Relaxed surfaces of GaSn2Br5 (I4/mcm)

Miller indices refer to the conventional cell with roughly a = 8.2 Å, c = 13.8 Å. A slab's termination, or an adsorbate's site, needn't be the most stable one. Unless it was free, the lattice is the bulk crystal's, which may come from another functional.

A (301) slab (40 Br, 8 Ga and 16 Sn atoms), relaxed in r2SCAN+rVV10 with the first 27 atoms held:
64
Lattice="8.1864 0 0 -4.0932 21.4302 0 0 0 26.0794" pbc="T T F"
Br 2.763 15.474 10.836
Br 1.33 8.318 10.904
Ga 4.093 2.66 11.158
Br -2.763 18.432 11.412
Br -1.33 11.275 11.479
Br 4.093 6.101 11.827
Sn 1.396 13.25 11.796
Sn 2.697 20.382 11.859
Br 1.33 0.927 12.176
Br -1.33 15.201 12.243
Ga 4.093 9.542 12.497
Br 6.856 3.884 12.751
Br 1.33 18.158 12.818
Sn -1.396 20.133 13.135
Sn 1.396 5.834 13.198
Br 4.093 12.984 13.167
Br -1.33 7.81 13.515
Br 5.423 0.653 13.582
Ga 4.093 16.425 13.836
Br 1.33 10.767 14.09
Br 2.763 3.61 14.158
Sn 5.489 5.586 14.475
Sn -1.396 12.717 14.537
Br 4.093 19.867 14.506
Br 2.763 7.536 14.922
Br 1.33 14.693 14.854
Ga 0 1.878 15.176
Br -1.286 19.075 7.517
Br 0.096 6.878 7.734
Ga -0.198 3.576 7.794
Sn 0.87 20.703 7.757
Br 2.609 1.519 8.013
Br 5.428 4.551 8.722
Br 2.612 18.811 8.705
Ga 0.164 10.772 9.009
Br -0.146 13.736 9.079
Sn 2.568 6.634 9.173
Br 7.078 1.287 9.283
Br 5.229 8.622 9.339
Sn -2.832 20.991 9.323
Br 2.707 11.536 10.037
Br 1.323 4.329 10.172
Sn 6.749 6.562 10.16
Ga 0.435 16.957 10.189
Br 0.091 20.815 10.442
Sn 5.549 13.526 10.557
Br 5.315 10.46 15.408
Br -1.319 17.794 15.364
Br 0.016 5.414 15.844
Sn 1.549 19.635 15.925
Sn 2.4 12.481 15.972
Br 5.371 14.506 16.019
Br 2.735 0.091 16.128
Ga -0.618 8.995 16.204
Br 5.558 3.154 16.754
Br 2.894 17.47 16.862
Br -0.074 12.139 17.149
Sn -2.808 19.369 17.067
Sn 2.671 5.192 17.164
Br 5.452 6.98 17.591
Br 2.929 21.243 17.613
Br 1.237 2.915 18.042
Sn 7.08 4.791 18.378
Br 1.404 6.665 18.985
